Relaxed surfaces of Sr17Ti14O45 (Amm2)

Miller indices refer to the conventional cell with roughly a = 3.9 Å, b = 64.4 Å, c = 7.8 Å. A slab's termination, or an adsorbate's site, needn't be the most stable one. Unless it was free, the lattice is the bulk crystal's, which may come from another functional.

A (131) slab (135 O, 51 Sr and 42 Ti atoms), relaxed in r2SCAN+U with the first 84 atoms held:
228
Lattice="8.7402 0 0 -1.7418 32.6412 0 0 0 25.666" pbc="T T F"
Ti 1.756 21.725 10.959
O 6.141 21.719 10.966
Sr 4.372 27.61 11.028
O 7.005 5.991 11.059
O 5.332 11.784 11.154
O 3.517 17.786 11.211
O 1.838 23.659 11.316
Sr 2.628 7.824 11.354
O 0.894 13.734 11.437
Ti 5.25 13.731 11.43
O 0.025 29.738 11.386
O -0.095 3.842 11.541
Sr -0.865 19.656 11.509
Ti 1.75 25.588 11.586
O 6.135 25.572 11.591
Sr 4.401 31.223 11.632
O 7.008 9.639 11.654
O 5.209 15.656 11.722
O 3.516 21.519 11.818
Ti -0.001 5.696 11.891
O 4.378 5.691 11.894
O 1.671 27.544 11.864
Sr 2.625 11.667 11.979
O 0.894 17.592 12.066
Ti 5.248 17.593 12.058
Sr -0.869 23.507 12.135
O 6.128 29.41 12.212
Ti 1.731 29.495 12.212
O 0.123 7.669 12.275
O 7.01 13.653 12.31
O 5.319 19.506 12.405
Sr 6.143 3.948 12.506
Ti 0.008 9.575 12.527
O 4.387 9.571 12.531
O 3.514 25.534 12.472
Sr 2.629 15.518 12.608
O 1.952 31.416 12.637
O 1.767 5.434 12.745
O 0.893 21.453 12.694
Ti 5.248 21.452 12.686
Sr 3.242 1.146 12.795
O -0.05 11.53 12.817
Sr -0.866 27.35 12.763
O 7.011 17.386 12.918
O 5.197 23.371 12.973
Sr 6.114 7.566 13.08
O 3.511 29.182 13.064
Ti 0.001 13.442 13.154
O 4.387 13.438 13.161
Sr 2.628 19.375 13.236
O 0.894 25.32 13.324
Ti 5.254 25.317 13.319
Sr -1 31.227 13.326
O 3.694 3.445 13.398
O 1.766 9.538 13.413
O 0.073 15.376 13.505
Ti 3.472 5.402 13.605
O 7.87 5.482 13.632
O 7.011 21.37 13.568
Sr 6.126 11.382 13.708
O 5.369 27.204 13.685
Ti 0.002 17.301 13.783
O 4.388 17.299 13.791
O 3.412 7.363 13.894
Sr 2.632 23.228 13.866
Ti 5.245 29.197 13.947
O 1.278 0.953 13.984
O 1.765 13.24 14.016
O 0.884 29.201 13.952
Sr 0.742 3.406 14.112
O -0.037 19.243 14.079
O 7.013 25.071 14.171
O 5.152 31.067 14.204
Ti 3.492 9.306 14.251
O 7.877 9.32 14.261
Sr 6.122 15.237 14.334
Ti 0.004 21.162 14.413
O 4.388 21.156 14.419
O 5.253 5.428 14.512
Sr 2.62 27.047 14.482
O 3.579 11.221 14.607
O 1.765 17.223 14.665
Sr 0.876 7.262 14.808
O 0.085 23.096 14.769
O 6.209 13.456 7.058
O 2.768 25.129 7.285
O 0.951 5.175 7.6
O 5.321 18.464 7.906
Sr 4.539 8.303 8.141
O 2.985 14.31 8.119
Ti 7.107 14.461 8.13
O 3.047 28.223 8.064
O 6.837 16.282 8.249
Ti 3.519 26.337 8.214
O 2.825 31.456 8.206
O 2.004 8.212 8.308
O -0.574 26.115 8.303
O 0.036 10.163 8.42
Sr 0.975 20.173 8.353
Ti 1.813 6.376 8.537
O 6.256 6.424 8.54
Sr 4.51 12.433 8.534
O 5.321 22.08 8.491
Ti 6.84 18.208 8.689
O 2.595 18.365 8.675
O 7.321 20.138 8.741
O 0.056 14.03 8.778
Sr 4.177 16.399 8.782
Sr 0.952 24.149 8.795
Ti 3.463 29.917 8.765
O 5.184 26.019 8.943
O -0.751 30.243 8.876
Sr 6.132 32.256 8.928
O 6.029 10.055 9.05
Sr 4.778 1.762 9.086
Sr 7.835 4.545 9.083
Ti 1.617 10.188 9.119
O 3.489 5.941 9.155
O 1.891 11.999 9.341
O 2.519 21.954 9.269
Ti 6.856 21.978 9.275
Sr 0.677 27.908 9.298
O 5.167 30.052 9.449
Ti 1.884 14.074 9.46
O 0.015 18.002 9.463
O 7.079 23.91 9.488
Sr 7.756 8.259 9.644
Sr 4.261 20.036 9.582
Ti 7.034 25.834 9.617
O 6.213 13.927 9.698
O 3.539 9.939 9.792
O 2.602 25.995 9.807
O 5.42 4.015 9.933
Ti 5.311 5.946 10.047
Sr 0.856 31.704 9.997
O 0.866 6.165 10.115
Sr 7.957 11.982 10.149
O 1.861 15.91 10.067
O 0.037 21.95 10.064
O 6.26 0.579 10.208
Ti 1.75 17.854 10.182
Sr 4.399 23.699 10.214
O 7.063 27.824 10.216
O 6.201 17.976 10.409
Ti 7.086 29.731 10.371
O 2.593 29.774 10.395
O 2.926 1.566 10.455
O 5.111 7.883 10.485
O 3.553 13.729 10.645
Ti 5.243 9.925 10.686
O 1.653 19.8 10.743
Sr 2.674 4.007 10.801
O 0.995 9.787 10.847
Sr -0.731 15.832 10.835
O 0.048 25.663 10.797
O 6.992 31.611 10.944
Sr 5.876 19.13 14.754
O 6.969 29.112 14.845
Ti 3.404 13.2 14.899
O 7.883 13.212 14.935
O 6.994 3.262 14.966
Sr 2.555 30.655 14.97
O 5.192 9.208 15.109
Ti 0.007 25.073 15.064
O 4.364 25.123 15.1
O 3.536 15.092 15.183
O 2.587 5.108 15.318
Sr 0.831 11.053 15.309
O 1.678 20.987 15.292
O 0.014 26.969 15.313
Ti 7.043 5.138 15.477
Sr 6.099 23.07 15.539
Ti 3.404 17.085 15.552
O 6.953 7.149 15.723
O 4.37 28.714 15.745
O 3.459 18.986 15.825
Ti -0.131 29.047 15.79
Sr 4.476 3.413 15.86
O -0.729 16.804 15.898
O 0.083 30.878 15.918
Sr 0.96 14.869 16.104
O 1.788 24.963 16.081
Ti 6.802 8.906 16.192
Sr 6.268 26.741 16.152
Sr 1.399 0.526 16.332
O 0.01 5.093 16.301
O 5.39 13.305 16.252
O 5.275 16.95 16.336
Ti 3.326 20.889 16.341
O 2.589 9.288 16.358
O 6.985 10.971 16.383
O 3.401 22.839 16.49
Ti 7.159 12.781 16.564
O 2.748 12.871 16.614
O -0.866 21.07 16.569
O 1.764 28.737 16.642
O 1.495 2.914 16.72
Sr 1.078 18.721 16.727
Sr 4.599 6.658 16.837
O -0.712 24.772 16.794
Ti 3.724 24.775 16.782
Ti 1.836 4.715 16.948
Sr 4.472 10.895 16.912
Sr 6.005 30.665 16.933
O 6.119 4.687 17.012
O -0.011 8.956 17.005
O 2.529 16.626 17.144
Sr 0.976 22.818 17.055
O 8.042 0.382 17.197
O 5.258 20.668 17.156
Sr 7.756 2.707 17.267
Ti 6.784 16.963 17.297
O -0.986 28.473 17.313
Ti 3.451 28.459 17.314
O 1.853 6.879 17.477
O 5.264 24.509 17.524
Ti 1.551 8.563 17.626
O 5.711 8.794 17.604
O -0.35 13.382 17.614
O 3.377 26.592 17.612
Sr 4.209 14.901 17.657
Sr 0.71 26.651 17.656
Ti 6.81 20.437 17.817
O 2.282 20.659 17.754
O 3.343 4.677 17.851
O 7.283 18.725 18.015
O 4.155 29.704 18.289
O 6.475 15.664 18.365

A (131) slab (135 O, 51 Sr and 42 Ti atoms), relaxed in r2SCAN+U with the first 83 atoms held:
228
Lattice="8.7402 0 0 -1.7418 32.6412 0 0 0 25.7036" pbc="T T F"
O 5.253 5.428 11.001
O 3.579 11.221 11.096
O 1.765 17.223 11.154
Sr 0.876 7.262 11.297
O 0.085 23.096 11.258
O 7.013 29.175 11.329
Ti 3.498 13.168 11.372
O 7.882 13.172 11.38
O 6.893 3.279 11.484
Sr 6.123 19.093 11.452
Ti -0.002 25.026 11.528
O 4.383 25.009 11.533
O 5.256 9.076 11.597
Sr 2.649 30.66 11.574
O 3.457 15.093 11.665
O 2.626 5.128 11.837
Ti 6.987 5.134 11.833
O 1.764 20.957 11.761
O -0.082 26.981 11.807
Sr 0.873 11.105 11.921
O -0.858 17.029 12.008
Ti 3.496 17.03 12.001
Sr 6.119 22.945 12.078
O 7.111 7.107 12.218
O 4.376 28.848 12.155
Ti -0.021 28.932 12.155
O 5.258 13.09 12.252
O 3.567 18.943 12.348
Sr 4.391 3.385 12.448
O 1.762 24.971 12.414
O 2.635 9.008 12.474
Ti 6.996 9.013 12.47
Sr 0.877 14.955 12.551
O -0.859 20.89 12.637
Ti 3.495 20.889 12.629
O 0.2 30.853 12.58
Sr 1.49 0.584 12.737
O 0.014 4.871 12.687
Sr 6.122 26.787 12.705
O 6.938 10.968 12.759
O 5.259 16.823 12.861
O 3.444 22.809 12.916
Sr 4.362 7.003 13.023
O 1.759 28.619 13.007
O 2.635 12.875 13.104
Ti 6.989 12.879 13.096
Sr 0.876 18.812 13.178
O 1.941 2.883 13.341
O -0.859 24.757 13.267
Ti 3.502 24.754 13.262
Sr 5.988 30.664 13.269
O 0.014 8.975 13.356
O 7.061 14.813 13.448
Ti 1.72 4.839 13.548
O 5.259 20.807 13.51
O 6.118 4.92 13.575
O 3.617 26.642 13.628
Sr 4.373 10.82 13.651
O 2.636 16.736 13.733
Ti 6.99 16.738 13.726
O 1.66 6.8 13.837
Sr 0.879 22.666 13.808
O 8.266 0.39 13.926
O -0.868 28.639 13.895
Ti 3.493 28.635 13.89
O 0.013 12.677 13.958
O 6.951 18.681 14.022
Sr 7.73 2.843 14.054
O 5.26 24.508 14.114
O 3.399 30.504 14.147
Ti 1.74 8.743 14.194
O 6.125 8.757 14.203
Sr 4.37 14.674 14.277
O 2.636 20.593 14.362
Ti 6.992 20.599 14.356
Sr 0.868 26.484 14.424
O 3.5 4.866 14.455
O 1.827 10.659 14.55
O 0.013 16.661 14.607
O 7.073 22.533 14.712
Sr 7.864 6.699 14.75
Ti 1.746 12.605 14.826
O 5.261 28.612 14.783
O 1.051 24.598 7.215
O 7.958 4.627 7.515
O 3.707 17.71 7.721
O 1.291 27.65 7.984
Sr 2.787 7.701 8.123
O 1.336 13.704 8.071
Ti 5.488 13.905 8.066
O 1.164 30.873 8.109
O 0.219 7.691 8.222
O 5.195 15.591 8.188
O 6.433 25.557 8.224
Ti 1.793 25.794 8.177
O 6.989 9.686 8.28
Sr -0.75 19.612 8.254
O 3.624 21.489 8.437
Ti 0.05 5.832 8.47
O 4.486 5.874 8.501
O 0.911 17.816 8.624
Sr 2.565 11.544 8.746
O 7.062 13.523 8.666
Ti 5.172 17.695 8.654
O 5.567 19.533 8.737
Sr -0.774 23.657 8.691
Ti 1.731 29.326 8.717
O 6.266 29.647 8.806
Sr 4.323 31.663 8.818
Sr 2.468 15.857 8.855
O 3.466 25.459 8.892
Sr 3.02 1.206 9.018
Sr 6.094 3.991 9.028
O 4.221 9.536 9
Ti -0.189 9.591 9.025
O 1.725 5.431 9.113
O 0.12 11.466 9.24
O 0.867 21.356 9.166
O 4.42 13.177 9.3
O 7.043 17.36 9.315
Ti 5.143 21.475 9.261
Sr -1.035 27.373 9.267
Ti 0.232 13.511 9.437
O 3.436 29.448 9.4
Sr 2.587 19.492 9.506
O 5.311 23.351 9.487
Sr 5.98 7.665 9.6
Ti 5.317 25.326 9.558
O 3.675 3.451 9.836
O 1.742 9.408 9.751
O 7.105 21.412 9.821
O 0.875 25.403 9.75
Sr -0.883 31.152 9.935
Ti 3.552 5.328 10.03
O 7.82 5.635 10.015
O 0.143 15.336 9.981
Ti 0.032 17.336 10.133
O 2.754 32.637 10.12
Sr 6.171 11.305 10.212
Sr 2.698 23.223 10.199
O 5.332 27.234 10.17
O 4.448 17.364 10.306
O 0.819 29.23 10.319
Ti 5.353 29.196 10.309
O 1.171 0.988 10.369
O 3.369 7.351 10.438
O 1.818 13.174 10.563
O -0.133 19.238 10.622
O 7.911 9.236 10.714
Ti 3.486 9.259 10.728
O 7.046 25.092 10.713
Sr 0.881 3.421 10.806
Ti 0.054 21.201 10.79
O 5.24 31.039 10.839
Sr 6.352 15.3 10.904
O 4.494 21.098 10.954
Sr 2.836 26.985 11.103
Sr 4.095 18.553 14.734
O 6.093 12.663 14.806
O 5.223 2.691 14.869
Sr 0.805 30.113 14.928
O 3.447 8.644 14.995
O 1.767 14.591 15.039
O 2.602 24.55 15.015
Ti 7.004 24.513 15.03
O 0.836 4.478 15.205
O -0.076 20.436 15.23
O 6.996 26.401 15.249
Ti 5.305 4.611 15.443
Sr 7.805 10.392 15.352
Ti 1.64 16.447 15.514
Sr 4.357 22.5 15.496
O 5.209 6.581 15.618
O 2.647 28.124 15.675
Ti 6.878 28.513 15.742
Sr 2.765 2.854 15.791
O 6.241 16.254 15.774
O 1.691 18.434 15.759
O 0.773 8.54 15.931
O -1.61 30.328 15.878
O 3.612 12.904 15.985
Sr 7.949 14.214 16.031
O 0.04 24.402 16.003
Sr 4.532 26.18 16.117
O 7.013 4.508 16.153
Ti 5.133 8.342 16.171
O 5.119 10.451 16.245
Sr 8.402 0.022 16.307
O 3.512 16.417 16.267
Ti 1.566 20.289 16.293
Ti 5.307 12.222 16.435
O 1.657 22.279 16.445
O 1.034 12.436 16.522
O 6.117 20.519 16.515
O 0.037 28.154 16.558
O 8.408 2.372 16.693
Sr -0.67 18.12 16.677
Ti 1.979 24.201 16.713
O 6.292 24.209 16.746
Ti 0.138 4.215 16.901
Sr 2.858 6.096 16.93
O 6.964 8.491 16.872
Sr 4.272 30.134 16.907
O 4.413 4.13 16.969
Sr -0.765 22.244 17.002
Sr 2.47 9.989 17.108
O 0.77 16.038 17.092
O 3.508 20.095 17.102
O 4.56 32.437 17.132
Sr 6.014 2.184 17.202
Ti 5.03 16.384 17.211
Ti 1.719 27.879 17.245
O 6.025 27.907 17.256
O 0.192 6.186 17.379
O 3.542 23.983 17.423
Ti -0.111 7.991 17.514
O 4.036 8.178 17.543
O 6.551 12.838 17.464
Sr 2.44 14.264 17.612
O 1.625 26.011 17.55
Sr -1.028 26.102 17.608
O 1.678 3.939 17.695
O 0.513 20.086 17.698
Ti 5.064 19.86 17.761
O 5.544 18.15 17.924
O 2.405 29.124 18.221
O 4.715 15.094 18.273
O 0.815 8.985 18.585

A (001) slab (135 O, 51 Sr and 42 Ti atoms), relaxed in r2SCAN+U with the first 90 atoms held:
228
Lattice="3.9134 0 0 0 64.4328 0 0 0 27.1227" pbc="T T F"
Sr 1.957 29.775 11.608
Sr 1.957 34.658 11.608
Sr 1.957 6.382 11.748
Sr 1.957 58.051 11.748
Sr 1.957 2.718 11.781
O 0 4.502 11.765
O 0 8.198 11.768
Sr 1.957 10.25 11.761
O 0 12.266 11.77
Sr 1.957 14.155 11.757
O 0 16.048 11.772
Sr 1.957 18.062 11.758
O 0 20.084 11.772
Sr 1.957 21.964 11.754
O 0 23.835 11.774
Sr 1.957 25.857 11.757
O 0 27.993 11.774
O 0 36.44 11.774
Sr 1.957 38.576 11.757
O 0 40.598 11.774
Sr 1.957 42.469 11.754
O 0 44.349 11.772
Sr 1.957 46.371 11.758
O 0 48.385 11.772
Sr 1.957 50.278 11.757
O 0 52.167 11.77
Sr 1.957 54.183 11.761
O 0 56.235 11.768
O 0 59.93 11.765
Sr 1.957 61.715 11.781
O 1.957 32.216 12.207
Sr 0 32.216 13.424
O 0 2.459 13.6
O 0 25.904 13.614
O 0 38.529 13.614
O 0 61.974 13.6
Ti 0 4.345 13.704
O 1.957 4.414 13.712
Ti 0 8.276 13.715
O 1.957 8.303 13.72
O 0 10.252 13.65
Ti 0 12.193 13.707
O 1.957 12.206 13.726
Ti 0 16.103 13.708
O 1.957 16.114 13.726
O 0 18.068 13.664
Ti 0 20.015 13.71
O 1.957 20.026 13.725
Ti 0 23.929 13.703
O 1.957 23.944 13.725
Ti 0 27.886 13.682
O 1.957 27.876 13.714
Ti 0 36.547 13.682
O 1.957 36.557 13.714
Ti 0 40.503 13.703
O 1.957 40.489 13.725
Ti 0 44.417 13.71
O 1.957 44.407 13.725
O 0 46.365 13.664
Ti 0 48.33 13.708
O 1.957 48.319 13.726
Ti 0 52.24 13.707
O 1.957 52.227 13.726
O 0 54.181 13.65
O 1.957 56.13 13.72
Ti 0 56.157 13.715
O 1.957 60.019 13.712
Ti 0 60.088 13.704
O 0 6.354 13.843
O 0 14.158 13.787
O 0 21.981 13.801
O 0 42.451 13.801
O 0 50.275 13.787
O 0 58.078 13.843
O 0 29.85 13.929
O 0 34.583 13.929
Sr 1.957 2.442 15.515
Sr 1.957 61.991 15.515
Sr 1.957 6.359 15.665
Sr 1.957 10.253 15.662
Sr 1.957 14.154 15.666
Sr 1.957 18.062 15.665
Sr 1.957 21.967 15.669
Sr 1.957 25.835 15.656
Sr 1.957 38.598 15.656
Sr 1.957 42.466 15.669
Sr 1.957 46.371 15.665
Sr 1.957 50.278 15.666
Sr 1.957 54.18 15.662
Sr 1.957 58.074 15.665
O 1.957 0.083 7.678
O 0 8.464 7.808
O 0 12.262 7.833
O 0 16.217 7.834
O 0 20.046 7.836
O 0 24.014 7.848
O 0 27.802 7.812
O 0 36.673 7.808
O 0 40.419 7.839
O 0 44.382 7.836
O 0 48.214 7.838
O 0 52.182 7.841
O 0 56.012 7.827
O 0 60.052 7.84
Sr 0 1.442 7.893
O 0 4.232 7.878
Sr 1.957 5.975 8.022
Sr 1.957 10.117 8.017
Sr 1.957 14.041 8.027
Sr 1.957 17.982 8.03
Sr 1.957 21.883 8.036
Sr 1.957 29.472 8.041
Sr 1.957 34.882 8.023
Sr 1.957 38.651 8.033
Sr 1.957 42.554 8.031
Sr 1.957 46.462 8.027
Sr 1.957 50.394 8.025
Sr 1.957 54.294 8.023
Sr 1.957 58.252 8.017
Sr 1.957 25.763 8.05
Sr 1.957 62.304 8.188
O 0 6.347 9.632
O 0 34.674 9.644
Ti 0 4.161 9.738
Ti 0 8.176 9.671
Ti 0 12.123 9.734
O 0 14.196 9.747
Ti 0 16.048 9.732
Ti 0 19.964 9.747
O 0 21.994 9.742
O 0 29.787 9.654
Ti 0 36.601 9.711
Ti 0 40.546 9.732
O 0 42.437 9.744
Ti 0 44.466 9.74
Ti 0 48.384 9.741
O 0 50.24 9.744
Ti 0 56.221 9.73
O 0 58.068 9.688
Ti 0 60.17 9.713
O 1.957 8.326 9.783
O 0 10.287 9.836
O 1.957 12.251 9.795
O 1.957 16.154 9.79
O 0 18.098 9.838
O 1.957 20.05 9.792
Ti 0 23.875 9.761
O 1.957 23.94 9.8
Ti 0 27.825 9.774
O 1.957 27.81 9.797
O 1.957 36.632 9.782
O 1.957 40.495 9.794
O 1.957 44.381 9.792
O 0 46.333 9.837
O 1.957 48.28 9.791
O 1.957 52.189 9.795
Ti 0 52.299 9.755
O 0 54.151 9.837
O 1.957 56.106 9.785
O 1.957 60.027 9.821
O 1.957 4.434 9.897
O 0 25.899 9.875
O 0 38.548 9.889
O 0 62.029 9.858
O 0 2.361 10.093
O 0 24.002 15.644
O 0 27.629 15.647
Sr 1.957 34.862 15.583
O 0 52.237 15.648
O 0 60.027 15.63
O 0 4.422 15.667
O 0 8.437 15.698
O 0 12.173 15.677
O 0 16.193 15.665
O 0 19.962 15.656
O 0 36.615 15.746
O 0 40.29 15.674
O 0 44.393 15.662
O 0 48.186 15.651
O 0 55.986 15.655
Sr 1.957 29.493 15.845
O 1.957 64.42 16.206
O 0 2.472 17.427
O 0 29.615 17.395
O 0 61.973 17.391
Sr 0 0.014 17.483
Ti 0 4.279 17.475
Ti 0 8.278 17.526
Ti 0 12.178 17.52
Ti 0 16.104 17.504
Ti 0 19.994 17.501
Ti 0 23.915 17.498
O 1.957 23.865 17.529
Ti 0 27.766 17.513
Ti 0 40.525 17.518
O 0 42.28 17.538
Ti 0 44.473 17.516
Ti 0 48.368 17.497
O 0 50.142 17.537
Ti 0 52.297 17.507
Ti 0 56.195 17.496
O 0 57.985 17.51
Ti 0 60.183 17.454
O 1.957 4.442 17.636
O 0 6.454 17.581
O 1.957 8.397 17.63
O 1.957 12.29 17.592
O 0 14.235 17.578
O 1.957 16.168 17.576
O 1.957 20.031 17.567
O 0 21.955 17.563
O 1.957 27.709 17.578
O 0 34.38 17.605
Ti 0 36.613 17.584
O 1.957 40.304 17.576
O 1.957 44.245 17.582
O 0 46.226 17.649
O 1.957 48.181 17.563
O 1.957 52.096 17.557
O 1.957 56.03 17.569
O 1.957 60.01 17.593
O 0 10.352 17.708
O 0 18.104 17.661
O 0 25.779 17.723
O 0 54.062 17.659
O 1.957 36.248 17.85
O 0 38.34 17.789
Sr 1.957 33.977 18.814

A (021) slab (135 O, 51 Sr and 42 Ti atoms), relaxed in r2SCAN+U with the first 81 atoms held:
228
Lattice="3.9134 0 0 0 66.3015 0 0 0 26.5746" pbc="T T F"
O 0 2.349 11.213
O 0 51.638 11.173
O 0 8.429 11.535
O 0 41.759 11.497
Ti 0 16.568 11.557
O 1.957 16.583 11.572
O 0 24.724 11.603
Ti 0 49.729 11.555
O 1.957 49.723 11.574
O 0 57.698 11.652
Sr 1.957 6.659 11.944
O 0 30.734 12.03
Sr 1.957 39.79 11.959
O 0 47.809 11.975
O 0 14.697 12.092
Sr 1.957 22.729 12.08
Sr 1.957 55.875 12.074
O 0 64.052 12.328
O 0 4.836 12.403
Ti 0 12.768 12.478
O 1.957 12.785 12.493
O 0 37.719 12.478
Ti 0 45.927 12.479
O 1.957 45.92 12.496
O 0 54.053 12.535
O 0 20.772 12.564
Ti 0 28.925 12.577
O 1.957 28.86 12.601
Ti 0 62.085 12.551
O 1.957 62.083 12.585
Sr 1.957 35.948 12.736
Sr 1.957 3.106 12.84
O 0 10.869 12.88
Sr 1.957 18.933 12.997
O 0 44.038 13.031
Sr 1.957 52.084 12.998
O 0 60.143 12.953
O 0 27.005 13.185
Ti 0 8.964 13.409
O 1.957 8.99 13.408
Ti 0 42.122 13.395
O 1.957 42.113 13.42
O 0 17.096 13.458
Ti 0 25.107 13.514
O 1.957 25.083 13.525
O 0 50.13 13.486
Ti 0 58.245 13.505
O 1.957 58.264 13.523
O 0 40.182 13.774
Sr 1.957 15.136 13.919
O 0 23.172 13.917
Sr 1.957 31.202 13.888
O 1.957 33.716 13.894
Sr 1.957 48.287 13.918
O 0 7.126 13.986
O 0 56.375 14.059
Sr 1.957 64.125 14.121
Ti 0 5.141 14.325
O 1.957 5.21 14.317
Ti 0 38.272 14.307
O 1.957 38.29 14.336
O 0 13.174 14.41
Ti 0 21.299 14.429
O 0 46.454 14.376
Ti 0 54.443 14.434
O 1.957 54.457 14.446
O 1.957 21.291 14.451
O 0 29.509 14.469
O 0 62.387 14.526
O 0 3.283 14.669
Sr 1.957 11.343 14.835
Sr 1.957 44.493 14.843
O 0 52.539 14.849
O 0 19.408 14.97
Sr 1.957 27.43 14.957
O 0 36.421 15.01
Sr 1.957 60.557 14.953
Sr 0 34.003 15.077
O 0 9.53 15.295
Ti 0 17.5 15.352
Ti 0 50.64 15.355
O 1.957 15.902 7.512
O 1.957 49.076 7.516
O 0 7.242 7.738
Ti 0 15.467 7.816
O 0 40.372 7.795
Ti 0 48.692 7.849
O 0 23.347 7.86
O 0 56.575 7.856
O 0 13.753 8.06
O 0 46.995 8.219
Sr 1.957 5.778 8.261
Sr 1.957 21.994 8.34
Sr 1.957 38.96 8.264
Sr 1.957 55.184 8.328
O 0 62.975 8.46
O 0 36.939 8.601
O 0 3.608 8.667
O 1.957 11.908 8.702
O 0 29.896 8.728
O 1.957 45.091 8.664
Ti 0 11.781 8.821
O 0 19.789 8.753
Ti 0 44.931 8.804
O 0 52.926 8.755
O 1.957 61.103 8.818
O 1.957 28 8.866
Ti 0 28.086 8.921
Ti 0 61.211 8.886
O 0 43.158 9.095
Sr 1.957 2.066 9.201
O 0 10.008 9.196
O 0 26.08 9.152
Ti 0 7.999 9.323
Sr 1.957 18.216 9.287
Sr 1.957 35.377 9.259
Sr 1.957 51.427 9.304
O 0 59.26 9.315
Ti 0 24.258 9.397
Ti 0 41.18 9.36
Ti 0 57.402 9.438
O 0 16.004 9.527
O 0 49.342 9.517
O 1.957 7.968 9.617
O 1.957 41.137 9.642
O 1.957 24.051 9.752
O 1.957 57.239 9.757
Sr 1.957 63.451 9.803
O 0 6.085 10.037
O 1.957 66.124 10.005
Sr 1.957 14.159 10.166
Sr 1.957 30.147 10.19
O 0 39.298 10.194
Sr 1.957 47.298 10.158
O 0 55.385 10.169
O 0 22.202 10.254
Ti 0 4.241 10.449
O 1.957 4.225 10.539
O 0 12.436 10.528
Ti 0 20.439 10.539
Ti 0 37.429 10.467
O 1.957 37.411 10.523
Ti 0 53.629 10.538
O 0 45.459 10.554
O 1.957 20.264 10.687
O 1.957 53.497 10.655
O 0 61.676 10.71
O 0 28.262 10.795
O 0 35.459 10.86
Sr 1.957 10.173 10.984
O 0 18.325 11.038
Sr 1.957 26.351 10.969
Sr 1.957 43.369 10.986
Sr 1.957 59.534 11.037
Sr 0 66.162 11.225
O 1.957 17.346 15.341
O 1.957 50.517 15.33
O 0 42.565 15.391
O 0 58.912 15.52
O 0 25.564 15.574
O 0 15.474 15.737
Sr 1.957 7.46 15.756
Sr 1.957 40.651 15.812
O 0 48.671 15.803
O 0 64.905 15.793
Sr 1.957 23.525 15.866
Sr 1.957 56.683 15.916
O 0 5.617 16.239
O 0 31.872 16.23
O 0 38.981 16.182
O 1.957 13.596 16.281
Ti 0 13.754 16.31
O 0 21.929 16.311
Ti 0 29.883 16.308
O 1.957 46.802 16.272
Ti 0 46.917 16.327
O 1.957 29.922 16.381
O 0 54.956 16.351
Ti 0 63.046 16.377
O 1.957 63.001 16.367
Sr 1.957 3.683 16.647
Sr 1.957 37.118 16.699
O 0 44.931 16.936
O 0 11.71 17.031
Sr 1.957 19.789 17.048
O 0 28.083 16.982
Ti 0 9.746 17.1
Sr 1.957 52.961 17.096
O 0 17.65 17.238
Ti 0 42.917 17.179
O 0 50.878 17.227
O 0 61.252 17.217
Ti 0 25.879 17.341
Ti 0 59.103 17.318
O 1.957 9.958 17.416
Sr 1.957 65.329 17.445
Sr 1.957 16.113 17.537
O 1.957 43.211 17.481
Sr 1.957 49.282 17.534
O 0 7.958 17.587
O 1.957 26.308 17.655
O 1.957 59.478 17.655
O 0 41.222 17.757
O 0 57.413 17.779
Sr 1.957 31.809 17.867
Ti 0 5.96 18.002
O 0 24.267 17.958
Ti 0 39.127 18.032
O 1.957 39.277 18.1
O 1.957 6.047 18.162
O 0 14.135 18.191
Ti 0 22.101 18.155
O 1.957 22.304 18.189
O 0 37.35 18.249
O 0 47.3 18.208
Ti 0 55.254 18.179
O 1.957 55.472 18.225
O 1.957 1.375 18.262
Sr 1.957 45.589 18.344
O 0 63.744 18.264
O 0 4.107 18.374
Sr 1.957 12.407 18.351
O 0 20.398 18.529
Sr 1.957 28.551 18.462
O 0 30.334 18.461
Sr 1.957 61.813 18.492
O 0 53.569 18.621
Sr 0 2.034 19.288
